Relaxed structures from a DFT study of an O dangling bond (backed by one Al) near the interface of amorphous Al2O3 on monolayer MoS2

They can include metastable forms and reference structures, such as a clean host or a free molecule. Learned potentials proposed many of the starting structures, and made any amorphous part.

A periodic cell (Al60H7Mo16O94S32, charge -1), relaxed in r2SCAN+rVV10:
209
Lattice="12.6898 0 0 0 10.9897 0 0 0 19.6064" pbc="T T T"
S 0.293 7.223 1.445
S 0.261 1.739 1.534
S 3.47 1.73 1.472
S 6.632 1.733 1.465
S 9.803 1.73 1.471
S 1.86 4.469 1.498
S 5.041 4.476 1.469
S 8.216 4.478 1.463
S 11.399 4.473 1.466
S 3.466 7.218 1.466
S 6.629 7.225 1.473
S 9.798 7.233 1.46
S 1.892 9.966 1.468
S 5.049 9.968 1.472
S 8.217 9.972 1.466
S 11.373 9.975 1.462
Mo 1.881 0.814 3.025
Mo 5.051 0.814 3.027
Mo 8.214 0.814 3.024
Mo 11.378 0.802 3.04
Mo 3.461 3.559 3.037
Mo 6.631 3.562 3.027
Mo 9.805 3.57 3.024
Mo 1.875 6.312 3.022
Mo 5.047 6.302 3.031
Mo 8.218 6.308 3.021
Mo 11.393 6.314 3.007
Mo 3.47 9.045 3.03
Mo 0.276 9.055 3
Mo 6.638 9.056 3.032
Mo 9.803 9.062 3.03
Mo 0.279 3.575 3.066
S 1.86 9.954 4.543
S 0.286 1.724 4.602
S 3.468 1.72 4.579
S 6.633 1.731 4.587
S 9.795 1.738 4.581
S 1.879 4.492 4.603
S 5.048 4.471 4.593
S 8.219 4.479 4.585
S 11.376 4.51 4.58
S 0.285 7.23 4.569
S 3.46 7.217 4.59
S 6.636 7.222 4.588
S 9.811 7.226 4.574
S 5.05 9.973 4.589
S 8.22 9.976 4.591
S 11.395 9.962 4.587
H 2.014 10.593 6.568
H 8.414 6.917 6.776
H 9.174 1.983 7.088
H 3.275 2.324 7.291
O 2.301 2.623 7.335
O 11.422 3.521 7.329
O 2.356 10.875 7.432
O 11.688 6.59 7.7
O 8.568 6.874 7.731
O 10.596 9.148 7.659
O 12.418 0.629 7.824
O 4.771 2.022 7.774
O 9.554 1.642 7.904
O 0.805 8.891 7.858
O 6.683 4.549 8.029
O 3.892 4.771 8.117
Al 12.039 4.901 8.12
O 1.112 5.338 8.06
Al 1.416 1.287 8.2
Al 11.369 2.051 8.218
Al 10.272 7.561 8.21
Al 12.048 9.87 8.222
Al 0.82 7.141 8.305
O 2.779 7.56 8.318
Al 5.29 3.589 8.414
O 4.612 9.873 8.444
Al 2.226 4.035 8.471
Al 2.58 9.363 8.474
Al 7.172 6.063 8.632
O 5.665 7.122 8.601
Al 5.211 0.597 8.698
Al 4.005 6.4 8.777
O 6.883 1.054 9.122
O 0.538 2.742 9.16
Al 8.599 1.388 9.405
Al 5.594 8.716 9.394
O 2.415 1.092 9.651
O 11.606 4.85 9.858
O 10.144 7.252 9.921
O 10.947 1.933 9.977
O 0.291 7.313 10.008
O 12.07 9.899 10.006
O 9.418 0.036 10.188
O 5.288 3.362 10.205
O 2.645 3.738 10.159
O 2.218 9.644 10.238
O 7.65 6.191 10.334
O 6.965 9.325 10.269
O 4.909 0.53 10.51
O 3.744 6.145 10.533
Al 1.621 2.349 10.643
O 8.065 2.561 10.645
Al 11.78 3.32 10.72
Al 11.278 0.277 10.837
Al 11.573 6.43 10.775
Al 6.249 1.902 10.88
O 4.71 8.552 10.908
Al 0.631 8.85 10.917
Al 3.173 0.143 10.963
Al 4.021 4.426 11.115
Al 8.302 10.095 11.13
O 0.246 0.893 11.385
Al 8.981 7.175 11.361
Al 3.482 7.54 11.656
O 0.514 3.236 11.83
Al 6.878 5.607 11.801
Al 5.68 9.935 11.777
O 9.237 8.85 11.917
O 7.102 0.172 12.011
O 2.656 1.663 12.139
Al 8.868 3.12 12.083
O 10.574 3.561 12.052
O 10.281 6.238 12.116
O 1.823 7.929 12.142
O 5.354 4.953 12.29
O 12.614 5.701 12.251
O 12.108 8.413 12.316
O 3.953 10.343 12.438
O 10.703 10.844 12.519
O 5.913 2.265 12.642
O 2.914 4.369 12.639
O 7.736 4.309 12.699
O 7.772 6.794 12.762
Al 0.795 1.526 12.928
Al 1.04 4.424 13.097
Al 10.976 4.962 13.123
Al 0.523 7.165 13.14
Al 10.658 9.14 13.146
O 8.86 1.8 13.216
O 6.25 9.016 13.21
O 4.068 7.121 13.338
Al 3.246 2.692 13.622
Al 10.351 1.044 13.746
Al 7.131 1.231 13.65
Al 6.123 3.804 13.702
O 1.452 0.026 13.801
Al 3.186 10.806 13.897
Al 3.433 5.582 14.025
O 12.036 1.555 14.085
O 1.515 2.856 14.13
Al 8.13 5.738 14.138
O 1.613 5.87 14.136
Al 4.967 8.389 14.2
O 12.217 4.35 14.313
O 9.661 4.816 14.33
O 4.374 3.873 14.491
O 9.492 8.579 14.51
O 3.779 1.282 14.675
O 12.162 7.143 14.659
O 6.915 2.608 14.841
O 6.577 5.241 14.825
Al 7.581 9.12 14.812
O 11.75 9.718 14.837
O 7.014 10.883 14.832
O 3.702 9.483 14.963
Al 0.284 10.932 15.112
O 9.8 0.409 15.231
Al 12.619 2.823 15.4
O 6.086 8.231 15.529
Al 0.08 5.645 15.677
O 3.689 5.858 15.825
O 8.463 6.566 15.763
Al 10.115 7.169 15.777
Al 12.577 8.363 15.994
Al 9.948 4.342 16.052
O 0.578 1.297 16.239
O 10.843 2.817 16.229
O 1.172 9.617 16.178
Al 10.102 9.863 16.228
Al 4.47 4.321 16.26
Al 4.112 1.417 16.434
O 11.027 5.694 16.393
O 0.71 4.118 16.484
Al 2.896 9.523 16.541
O 8.294 9.603 16.494
Al 7.08 2.741 16.609
Al 7.125 5.502 16.624
O 1.009 6.989 16.627
Al 7.127 0.016 16.678
Al 9.946 1.35 16.747
O 3.4 3.005 16.824
O 8.377 4.133 16.805
O 10.955 8.34 16.786
O 5.775 1.301 16.901
O 5.952 4.072 17.073
Al 2.68 6.609 17.122
O 3.03 0.193 17.233
O 8.216 1.437 17.162
Al 5.607 8.074 17.215
O 3.676 8.135 17.338
O 10.716 0.005 17.505
Al 2.012 3.814 17.614
Al 1.351 0.769 17.716
O 6.339 6.636 17.709
O 5.988 9.781 17.723
O 2.673 5.277 18.213
H 5.437 10.234 18.372
H 12.144 10.774 18.399
O 1.569 2.369 18.567
O 0.391 10.8 18.748
H 0.957 2.391 19.326

A periodic cell (Al60H7Mo16O94S32, charge -1), relaxed in r2SCAN+rVV10:
209
Lattice="12.6898 0 0 0 10.9897 0 0 0 19.6064" pbc="T T T"
S 4.265 0.901 1.415
S 7.439 0.904 1.42
S 10.609 0.907 1.429
S 2.704 3.676 1.433
S 5.86 3.656 1.413
S 9.032 3.652 1.423
S 12.196 3.668 1.428
S 1.089 6.417 1.427
S 4.269 6.411 1.414
S 7.441 6.397 1.417
S 10.614 6.404 1.425
S 2.683 9.146 1.424
S 5.847 9.143 1.422
S 9.029 9.15 1.418
S 12.192 9.147 1.421
S 1.091 0.879 1.461
Mo 4.279 2.737 2.975
Mo 7.441 2.738 2.977
Mo 10.619 2.741 2.987
Mo 1.102 2.75 2.981
Mo 2.685 5.506 2.976
Mo 5.851 5.485 2.977
Mo 9.029 5.483 2.98
Mo 12.2 5.493 2.99
Mo 1.09 8.242 2.985
Mo 4.269 8.231 2.989
Mo 7.441 8.234 2.97
Mo 10.61 8.234 2.986
Mo 2.691 10.972 2.986
Mo 5.853 10.979 2.978
Mo 9.021 10.979 2.983
Mo 12.184 10.97 2.989
S 1.087 0.913 4.525
S 4.272 0.908 4.54
S 7.435 0.908 4.539
S 10.605 0.907 4.547
S 2.697 3.672 4.519
S 5.855 3.653 4.537
S 9.027 3.65 4.541
S 12.215 3.656 4.536
S 1.097 6.412 4.547
S 4.27 6.401 4.544
S 7.439 6.404 4.528
S 10.605 6.401 4.542
S 2.681 9.145 4.548
S 5.859 9.149 4.538
S 9.018 9.147 4.539
S 12.189 9.146 4.55
H 1.727 10.812 6.574
H 8.202 7.03 6.772
H 8.936 2.463 7.165
H 3.047 2.545 7.296
O 2.069 2.841 7.336
O 11.147 3.789 7.332
O 2.114 0.1 7.414
O 10.37 9.385 7.644
O 11.471 6.838 7.711
O 8.352 7.086 7.729
O 12.174 0.871 7.816
O 4.528 2.256 7.781
O 9.293 1.928 7.882
O 0.574 9.127 7.875
O 6.451 4.786 8.036
O 3.659 5.007 8.11
Al 11.806 5.146 8.131
O 0.88 5.569 8.059
Al 1.18 1.511 8.196
Al 11.132 2.307 8.214
Al 10.046 7.801 8.212
Al 11.816 10.107 8.225
Al 0.594 7.376 8.318
O 2.546 7.793 8.32
Al 5.053 3.825 8.417
Al 1.993 4.265 8.462
Al 2.352 9.598 8.491
O 4.356 10.108 8.467
Al 6.939 6.303 8.642
O 5.429 7.36 8.615
Al 4.949 0.834 8.728
Al 3.769 6.633 8.784
O 6.625 1.303 9.143
O 0.3 2.979 9.139
Al 8.348 1.642 9.392
Al 5.347 8.952 9.42
O 2.176 1.313 9.644
O 11.375 5.086 9.868
O 9.917 7.488 9.92
O 10.71 2.179 9.97
O 0.059 7.542 10.021
O 11.83 10.13 10.01
O 9.168 0.283 10.157
O 5.039 3.599 10.205
O 2.405 3.984 10.152
O 7.42 6.434 10.34
O 6.728 9.556 10.264
O 1.978 9.873 10.257
O 4.659 0.765 10.541
O 3.504 6.39 10.538
Al 1.387 2.591 10.627
O 7.827 2.809 10.644
Al 11.539 3.556 10.733
Al 11.04 0.525 10.817
Al 11.338 6.664 10.784
Al 6.006 2.147 10.881
O 4.473 8.79 10.939
Al 0.398 9.079 10.93
Al 2.918 0.387 11.007
Al 3.779 4.674 11.118
Al 8.054 10.342 11.113
O 0.003 1.141 11.37
Al 8.749 7.415 11.354
Al 3.242 7.775 11.684
O 0.279 3.479 11.827
Al 6.645 5.867 11.812
Al 5.412 10.175 11.83
O 9.004 9.095 11.885
O 6.86 0.395 12.029
O 2.414 1.936 12.095
Al 8.624 3.366 12.085
O 10.335 3.795 12.065
O 10.04 6.47 12.118
O 1.573 8.146 12.161
O 5.129 5.193 12.279
O 12.367 5.933 12.276
O 11.866 8.647 12.333
O 10.446 0.112 12.487
O 3.685 10.577 12.485
O 5.705 2.527 12.638
O 2.666 4.625 12.646
O 7.519 4.573 12.713
O 7.543 7.054 12.769
Al 0.578 1.765 12.912
Al 0.797 4.647 13.114
Al 10.749 5.198 13.133
Al 10.4 9.396 13.109
O 8.623 2.048 13.224
Al 0.27 7.398 13.169
O 5.965 9.252 13.267
O 3.817 7.345 13.361
Al 3.024 2.926 13.587
Al 10.128 1.298 13.721
Al 6.889 1.484 13.651
Al 5.895 4.065 13.705
O 1.24 0.29 13.765
Al 2.96 10.968 14.011
O 11.809 1.787 14.069
O 1.294 3.072 14.136
Al 3.168 5.825 14.053
Al 7.906 5.992 14.144
O 1.341 6.097 14.175
O 11.979 4.547 14.329
Al 4.66 8.63 14.28
O 9.448 5.08 14.357
O 4.146 4.133 14.479
O 9.202 8.885 14.482
O 3.622 1.534 14.569
O 11.844 7.325 14.687
O 6.76 0.155 14.836
O 6.692 2.869 14.846
O 6.356 5.5 14.836
Al 7.259 9.361 14.791
O 11.412 9.971 14.787
Al 0.069 0.081 15.053
O 3.452 9.678 15.088
O 9.58 0.674 15.229
Al 12.4 2.979 15.409
O 5.843 8.431 15.556
Al 12.544 5.807 15.701
O 8.267 6.812 15.768
Al 9.948 7.316 15.774
O 0.95 9.682 15.845
O 3.424 6.09 15.855
Al 12.345 8.52 16.015
Al 9.804 10.003 15.975
Al 9.719 4.557 16.071
O 10.603 3.023 16.245
O 0.275 1.385 16.29
Al 3.953 1.7 16.311
Al 4.248 4.579 16.253
O 0.474 4.262 16.489
O 10.818 5.869 16.463
O 8.044 9.865 16.474
Al 6.844 3.002 16.62
Al 6.9 5.776 16.638
Al 6.87 0.258 16.679
Al 9.656 1.605 16.703
O 0.735 7.147 16.675
O 3.198 3.252 16.787
O 8.148 4.375 16.821
O 10.693 8.578 16.753
O 5.58 1.589 16.894
Al 2.434 9.754 16.886
O 2.899 0.521 17.002
O 5.726 4.346 17.08
O 7.984 1.679 17.195
Al 2.423 6.808 17.183
Al 5.319 8.321 17.237
O 10.436 0.193 17.449
O 3.424 8.313 17.427
Al 1.784 3.965 17.602
Al 1.252 0.859 17.692
O 6.129 6.911 17.738
O 5.728 10.053 17.713
O 2.386 5.437 18.243
H 5.065 10.565 18.191
O 1.286 10.24 18.3
H 10.46 10.851 18.349
O 1.261 2.48 18.523
H 1.429 2.484 19.474

A periodic cell (Al60H7Mo16O94S32, net moment 1 μB), relaxed in r2SCAN+rVV10:
209
Lattice="12.6898 0 0 0 10.9897 0 0 0 19.6064" pbc="T T T"
S 1.475 10.501 1.229
S 6.306 2.228 1.348
S 4.713 4.96 1.346
S 3.123 7.693 1.321
S 6.292 7.711 1.341
S 9.457 7.716 1.34
S 12.633 7.697 1.313
S 4.728 10.467 1.321
S 7.876 10.47 1.346
S 11.011 10.474 1.339
S 3.177 2.235 1.361
S 9.455 2.23 1.362
S 12.59 2.255 1.394
S 1.515 4.951 1.369
S 7.878 4.962 1.351
S 11.046 4.967 1.359
Mo 12.641 9.56 2.84
Mo 1.537 1.295 2.86
Mo 4.727 1.298 2.902
Mo 7.875 1.306 2.914
Mo 11.035 1.301 2.921
Mo 3.126 4.058 2.913
Mo 6.293 4.053 2.916
Mo 9.463 4.061 2.923
Mo 12.626 4.071 2.944
Mo 1.532 6.801 2.887
Mo 4.711 6.792 2.897
Mo 7.877 6.797 2.898
Mo 11.049 6.804 2.896
Mo 6.298 9.541 2.9
Mo 9.453 9.546 2.905
Mo 3.109 9.552 2.865
S 3.126 2.201 4.436
S 3.115 7.733 4.437
S 12.643 7.738 4.431
S 4.691 10.446 4.443
S 11.065 10.447 4.448
S 1.522 10.459 4.397
S 6.29 2.218 4.475
S 9.459 2.223 4.479
S 12.655 2.202 4.463
S 1.54 4.984 4.479
S 4.705 4.972 4.473
S 7.874 4.977 4.473
S 11.042 4.994 4.483
S 6.288 7.713 4.459
S 9.465 7.715 4.458
S 7.873 10.459 4.469
H 2.054 10.486 6.594
H 8.506 6.792 6.778
H 9.216 1.893 7.096
H 3.34 2.177 7.325
O 11.542 3.37 7.328
O 2.373 2.479 7.396
O 2.43 10.733 7.454
O 11.804 6.439 7.712
O 8.666 6.725 7.731
O 10.699 8.997 7.673
O 12.503 0.491 7.848
O 4.851 1.871 7.82
O 9.611 1.511 7.888
O 0.903 8.742 7.893
O 6.777 4.39 8.041
Al 12.148 4.748 8.131
O 1.219 5.187 8.112
Al 11.416 1.893 8.194
O 3.988 4.617 8.163
Al 10.379 7.403 8.209
Al 12.145 9.722 8.242
Al 1.496 1.142 8.255
Al 0.924 6.99 8.337
Al 5.385 3.438 8.444
O 2.876 7.41 8.353
Al 2.328 3.887 8.53
Al 2.674 9.217 8.492
O 4.68 9.728 8.478
Al 7.265 5.909 8.631
O 5.755 6.968 8.628
Al 5.296 0.448 8.737
Al 4.095 6.246 8.813
O 6.97 0.914 9.166
O 0.644 2.602 9.249
Al 8.691 1.256 9.417
Al 5.662 8.562 9.415
O 2.502 0.929 9.705
O 11.716 4.683 9.874
O 10.249 7.067 9.917
O 11.036 1.776 9.964
O 0.386 7.16 10.043
O 12.164 9.752 10.033
O 5.402 3.227 10.243
O 2.768 3.584 10.216
O 9.51 10.884 10.194
O 7.745 6.022 10.337
O 7.03 9.19 10.275
O 2.314 9.48 10.272
O 5.002 0.376 10.555
O 3.835 6.001 10.575
Al 1.752 2.205 10.702
O 8.171 2.413 10.675
Al 11.93 3.135 10.707
Al 11.369 0.137 10.846
Al 11.675 6.253 10.78
Al 6.351 1.762 10.907
O 4.8 8.404 10.945
Al 0.723 8.699 10.941
Al 3.271 10.96 11
Al 8.37 9.956 11.104
Al 4.135 4.288 11.159
Al 9.073 6.982 11.33
O 0.313 0.739 11.453
Al 3.56 7.402 11.686
Al 6.982 5.447 11.816
O 9.3 8.677 11.848
Al 5.774 9.787 11.802
O 0.633 3.079 11.885
O 7.205 0.02 12.04
Al 8.992 2.965 12.104
O 10.706 3.383 12.06
O 10.382 6.079 12.13
O 2.752 1.497 12.201
O 1.898 7.785 12.191
O 5.463 4.809 12.336
O 0.022 5.552 12.296
O 12.187 8.27 12.355
O 4.047 10.178 12.485
O 10.786 10.68 12.542
O 6.025 2.127 12.675
O 3.015 4.225 12.696
O 7.861 4.162 12.721
O 7.885 6.644 12.762
Al 0.907 1.366 12.982
Al 10.664 8.953 13.015
Al 1.144 4.271 13.142
Al 11.096 4.787 13.127
Al 0.594 7.027 13.185
O 8.982 1.65 13.254
O 6.347 8.872 13.251
O 4.152 6.98 13.368
Al 7.239 1.099 13.669
Al 3.36 2.55 13.675
Al 6.239 3.67 13.741
Al 10.482 0.896 13.762
Al 3.301 10.663 13.946
O 1.565 10.862 13.901
Al 3.53 5.444 14.066
Al 8.269 5.587 14.134
O 12.164 1.387 14.164
O 1.629 2.692 14.199
O 1.693 5.728 14.198
Al 5.051 8.238 14.235
O 12.33 4.188 14.349
O 9.797 4.655 14.353
O 4.49 3.736 14.54
O 9.621 8.541 14.487
O 3.909 1.138 14.715
O 12.229 7.015 14.734
O 6.721 5.112 14.848
Al 7.639 8.995 14.807
O 7.041 2.473 14.873
O 7.112 10.761 14.856
O 3.783 9.328 15.016
O 11.898 9.603 15.036
Al 0.416 10.817 15.22
O 9.963 0.288 15.282
Al 0.06 2.679 15.459
O 6.18 8.1 15.563
Al 0.227 5.503 15.697
O 8.639 6.442 15.737
Al 10.32 6.961 15.794
O 3.809 5.738 15.853
Al 10.192 9.635 16.049
Al 10.078 4.195 16.078
Al 0.004 8.248 16.108
O 10.966 2.668 16.292
Al 4.581 4.2 16.31
O 0.644 1.133 16.396
O 1.284 9.537 16.434
Al 4.253 1.294 16.466
O 0.843 3.984 16.513
O 11.183 5.51 16.452
O 8.409 9.477 16.481
Al 7.187 2.615 16.641
Al 7.27 5.375 16.631
Al 3.045 9.391 16.622
Al 10.011 1.249 16.745
O 1.141 6.871 16.662
Al 7.231 10.866 16.702
O 8.506 3.993 16.825
O 11.024 8.187 16.839
O 5.91 1.18 16.936
O 3.527 2.866 16.87
O 6.077 3.957 17.098
O 8.327 1.297 17.209
Al 2.815 6.481 17.163
O 3.2 0.073 17.284
Al 5.751 7.939 17.263
O 3.822 7.994 17.399
O 10.788 10.839 17.52
Al 2.135 3.671 17.642
O 6.521 6.513 17.732
Al 1.533 0.583 17.816
O 6.117 9.655 17.755
O 2.823 5.129 18.226
H 5.592 10.103 18.43
H 10.829 10.552 18.438
O 1.608 2.242 18.57
O 0.982 10.633 19.218
H 0.924 2.341 19.262

A periodic cell (Al60H7Mo16O94S32, charge +1), relaxed in r2SCAN+rVV10:
209
Lattice="12.6898 0 0 0 10.9897 0 0 0 19.6064" pbc="T T T"
S 0.291 7.128 1.444
S 0.263 1.643 1.533
S 3.467 1.642 1.468
S 6.63 1.645 1.46
S 9.803 1.638 1.468
S 1.865 4.383 1.499
S 5.041 4.388 1.463
S 8.214 4.388 1.461
S 11.397 4.38 1.463
S 3.465 7.128 1.462
S 6.629 7.135 1.465
S 9.799 7.14 1.456
S 1.884 9.881 1.468
S 5.048 9.882 1.468
S 8.216 9.886 1.46
S 11.375 9.89 1.458
Mo 1.879 0.724 3.021
Mo 5.048 0.728 3.02
Mo 8.211 0.726 3.016
Mo 11.379 0.711 3.036
Mo 3.463 3.472 3.031
Mo 6.628 3.475 3.019
Mo 9.803 3.477 3.018
Mo 1.875 6.221 3.016
Mo 5.046 6.215 3.021
Mo 8.215 6.22 3.012
Mo 11.391 6.221 3.003
Mo 0.273 8.965 2.992
Mo 3.468 8.957 3.018
Mo 6.635 8.968 3.019
Mo 9.803 8.973 3.017
Mo 0.28 3.484 3.061
S 1.861 9.86 4.533
S 0.287 1.634 4.593
S 3.469 1.633 4.569
S 6.631 1.644 4.576
S 9.794 1.645 4.57
S 1.882 4.403 4.59
S 5.05 4.387 4.583
S 8.215 4.391 4.572
S 11.374 4.411 4.564
S 0.284 7.141 4.556
S 3.463 7.13 4.577
S 6.634 7.136 4.575
S 9.808 7.139 4.559
S 5.049 9.884 4.574
S 8.218 9.886 4.575
S 11.391 9.866 4.575
H 1.962 10.577 6.577
H 8.402 6.948 6.783
H 9.209 2.23 7.178
H 3.306 2.348 7.276
O 2.327 2.644 7.298
O 11.427 3.564 7.305
O 2.364 10.891 7.4
O 11.686 6.626 7.683
O 8.568 6.905 7.734
O 10.602 9.185 7.664
O 12.427 0.659 7.803
O 4.78 2.045 7.756
O 0.812 8.922 7.842
O 9.57 1.726 7.914
O 6.689 4.574 8.018
O 1.115 5.369 8.042
O 3.891 4.794 8.104
Al 12.042 4.942 8.113
Al 1.436 1.312 8.167
Al 11.415 2.103 8.234
Al 10.273 7.586 8.212
Al 12.068 9.908 8.215
Al 0.834 7.174 8.302
O 2.783 7.587 8.31
Al 5.291 3.616 8.404
O 4.606 9.897 8.444
Al 2.221 4.053 8.45
Al 2.602 9.392 8.472
Al 7.171 6.088 8.638
O 5.664 7.144 8.599
Al 5.217 0.622 8.695
Al 4.002 6.42 8.774
O 6.885 1.089 9.119
O 0.552 2.765 9.099
Al 8.596 1.435 9.398
Al 5.592 8.736 9.396
O 2.412 1.111 9.634
O 11.599 4.887 9.849
O 10.142 7.29 9.92
O 10.975 1.976 9.991
O 0.286 7.347 9.998
O 12.082 9.94 10.004
O 2.636 3.755 10.145
O 9.422 0.079 10.175
O 5.278 3.386 10.194
O 2.219 9.674 10.234
O 7.647 6.219 10.34
O 6.959 9.358 10.267
O 4.909 0.561 10.503
O 3.736 6.166 10.527
Al 1.602 2.37 10.619
O 8.06 2.598 10.649
Al 11.261 0.313 10.83
Al 11.738 3.383 10.751
Al 11.569 6.471 10.777
Al 6.247 1.933 10.876
O 4.71 8.573 10.914
Al 0.641 8.871 10.92
Al 3.176 0.177 10.962
Al 4.01 4.449 11.11
Al 8.301 10.133 11.119
O 0.249 0.918 11.37
Al 8.972 7.209 11.359
Al 3.483 7.555 11.658
O 0.498 3.254 11.81
Al 6.865 5.643 11.805
Al 5.677 9.967 11.771
O 9.231 8.885 11.911
O 7.101 0.199 12.01
O 2.643 1.685 12.126
Al 8.85 3.158 12.093
O 10.551 3.61 12.071
O 10.275 6.283 12.12
O 1.822 7.949 12.14
O 12.604 5.724 12.247
O 5.347 4.974 12.284
O 12.108 8.439 12.311
O 3.956 10.375 12.436
O 10.703 10.873 12.512
O 5.914 2.294 12.639
O 2.903 4.39 12.634
O 7.729 4.351 12.715
O 7.756 6.835 12.77
Al 0.805 1.54 12.927
Al 1.031 4.444 13.092
Al 10.966 5.011 13.137
Al 0.521 7.188 13.141
Al 10.65 9.164 13.131
O 8.857 1.83 13.219
O 6.243 9.048 13.218
O 4.065 7.137 13.343
Al 7.129 1.255 13.641
Al 3.241 2.715 13.612
Al 10.352 1.075 13.736
Al 6.116 3.831 13.701
O 1.446 0.039 13.798
Al 3.183 10.823 13.895
Al 3.42 5.602 14.031
O 12.037 1.573 14.081
O 1.507 2.874 14.119
Al 8.115 5.771 14.147
O 1.602 5.891 14.136
Al 4.956 8.405 14.207
O 12.211 4.372 14.311
O 9.656 4.869 14.344
O 4.368 3.894 14.485
O 9.488 8.625 14.517
O 3.77 1.305 14.67
O 12.149 7.165 14.659
O 6.908 2.626 14.844
O 6.565 5.266 14.839
Al 7.585 9.123 14.821
O 11.732 9.749 14.846
O 7.034 10.894 14.825
O 3.694 9.501 14.965
Al 0.279 10.955 15.111
O 9.783 0.441 15.226
Al 12.619 2.846 15.394
O 6.081 8.249 15.534
Al 0.081 5.665 15.675
O 3.673 5.866 15.841
O 8.452 6.608 15.77
Al 10.12 7.172 15.785
Al 12.571 8.381 16
Al 9.949 4.365 16.056
O 0.57 1.318 16.243
O 10.837 2.836 16.224
Al 4.481 4.338 16.249
O 1.158 9.647 16.192
Al 10.098 9.862 16.176
Al 4.108 1.442 16.427
O 11.031 5.709 16.408
O 0.712 4.138 16.479
Al 2.886 9.54 16.54
O 8.291 9.63 16.501
Al 7.077 2.767 16.612
Al 7.125 5.529 16.635
O 1.006 7.014 16.626
Al 7.119 0.035 16.686
Al 9.928 1.384 16.738
O 3.405 3.031 16.832
O 8.377 4.157 16.808
O 10.947 8.358 16.788
O 5.771 1.318 16.895
O 5.952 4.096 17.087
Al 2.67 6.628 17.136
O 3.033 0.212 17.235
O 8.21 1.458 17.175
Al 5.599 8.099 17.22
O 3.67 8.157 17.348
O 10.735 0.028 17.456
Al 2.012 3.841 17.609
Al 1.358 0.789 17.709
O 6.344 6.668 17.728
O 5.987 9.807 17.733
O 2.636 5.307 18.248
H 5.376 10.288 18.302
H 12.172 10.777 18.423
O 1.567 2.393 18.572
O 0.412 10.827 18.774
H 0.9 2.435 19.275
